Relaxed structures from a DFT study of the aqueous equilibrium [Hf(H3SiO4)(OH)3(H2O)2] + H4SiO4 ⇌ [Hf(H3SiO4)2(OH)2(H2O)2] + H2O; ligand, in any protonation state: silicate

They can include metastable forms and fragments. Learned potentials proposed many of the starting structures.

A dissolved species with 12 outer waters (36 H, 1 Hf, 24 O and 2 Si atoms, singlet), relaxed in B3LYP-D4 in a continuum of water:
63
pbc="F F F"
Hf 0.955 0.257 0.357
O -2.994 1.842 0.56
Si -1.626 2.505 1.18
O -0.33 1.796 0.545
O -1.561 4.13 0.946
O -1.768 2.299 2.816
O 0.151 -2.261 4.064
Si -0.464 -1.044 3.153
O 0.682 -0.313 2.284
O -1.605 -1.623 2.097
O -1.203 -0.041 4.217
O 2.735 1.241 0.56
O 2.268 -1.598 0.06
O -0.514 -1.088 -0.307
O 1.227 0.663 -1.852
H -0.904 4.451 0.265
H 2.025 1.129 -2.141
H -1.485 0.812 3.809
H 3.226 -1.393 -0.083
H 3.58 0.821 0.32
H -0.267 -1.892 -0.791
H -1.314 -1.537 1.147
H -1.45 3.065 3.346
H 0.797 -2.799 3.545
H 0.964 0.028 -2.583
H -2.887 1.237 -0.225
H 1.955 -2.185 -0.692
O 4.806 -0.663 -0.214
H 5.496 -0.997 0.38
H 5.206 -0.672 -1.098
O 0.491 -1.067 -3.708
H 0.93 -0.986 -4.569
H -0.481 -0.916 -3.875
O 2.251 -5.394 -2.671
H 3.185 -5.301 -2.918
H 1.832 -5.787 -3.453
O 2.635 3.86 -0.059
H 2.688 2.886 0.149
H 3.333 4.018 -0.713
O 0.262 4.938 -0.829
H 0.049 4.603 -1.714
H 1.123 4.504 -0.588
O -2.145 -0.623 -3.976
H -2.347 0.135 -4.545
H -2.405 -0.339 -3.06
O 1.126 -3.013 -1.845
H 1.519 -3.849 -2.189
H 0.948 -2.436 -2.621
O 1.926 -3.422 2.277
H 1.583 -4.221 1.848
H 2.04 -2.777 1.546
O -0.993 4.835 3.637
H -1.095 4.92 2.666
H -0.046 4.966 3.801
O -4.068 -0.361 2
H -3.79 0.495 1.61
H -3.215 -0.841 2.117
O -2.698 0 -1.386
H -1.883 -0.428 -0.994
H -3.449 -0.583 -1.115
O -4.75 -1.554 -0.369
H -5.639 -1.282 -0.641
H -4.618 -1.153 0.529

A dissolved species with 12 outer waters (36 H, 1 Hf, 24 O and 2 Si atoms, singlet), relaxed in B3LYP-D4 in a continuum of water:
63
pbc="F F F"
Hf 1.132 0.798 0.116
O -1.664 2.964 1.219
Si -0.282 3.167 2.099
O 0.913 2.377 1.353
O -0.023 4.755 2.336
O -0.429 2.474 3.596
O 0.286 -2.666 3.209
Si -0.022 -1.182 2.631
O 1.103 -0.598 1.608
O -1.433 -1.21 1.755
O -0.175 -0.253 3.97
O 3.139 0.881 -0.261
O 1.002 -0.907 -1.41
O -0.987 0.692 0.004
O 0.828 2.113 -1.735
H 0.102 5.333 1.535
H 1.701 2.461 -2.068
H -0.278 0.719 3.852
H 0.647 -0.571 -2.271
H 3.617 0.122 -0.633
H -1.431 0.395 -0.807
H -1.427 -0.465 1.073
H -1.091 2.827 4.209
H 0.68 -3.366 2.615
H 0.395 1.612 -2.475
H -1.629 2.097 0.719
H 0.347 -1.613 -1.122
O 3.366 2.859 -2.111
H 3.819 2.538 -2.906
H 3.479 2.139 -1.435
O 1.521 -4.459 1.682
H 1.012 -4.736 0.891
H 2.2 -3.813 1.363
O -0.342 0.368 -3.408
H -0.333 0.276 -4.372
H -1.208 0.005 -3.086
O -4.105 -1.717 1.705
H -4.242 -2.658 1.521
H -3.129 -1.617 1.818
O -0.883 -2.618 -0.672
H -0.649 -3.574 -0.626
H -1.14 -2.346 0.233
O -2.432 -0.867 -2.24
H -1.982 -1.59 -1.753
H -3.205 -0.613 -1.679
O 3.239 -2.403 1.137
H 3.468 -2.267 0.191
H 2.554 -1.723 1.316
O 0.269 6.207 0.081
H 1.199 6.26 -0.188
H -0.143 5.549 -0.536
O -1.028 4.228 -1.297
H -1.455 3.885 -0.486
H -0.368 3.535 -1.51
O -0.075 -5.245 -0.514
H 0.383 -5.588 -1.299
H -0.744 -5.915 -0.301
O 3.635 -1.779 -1.553
H 2.68 -1.586 -1.682
H 3.869 -2.439 -2.222
O -4.479 -0.171 -0.549
H -4.397 -0.745 0.254
H -5.374 -0.331 -0.883
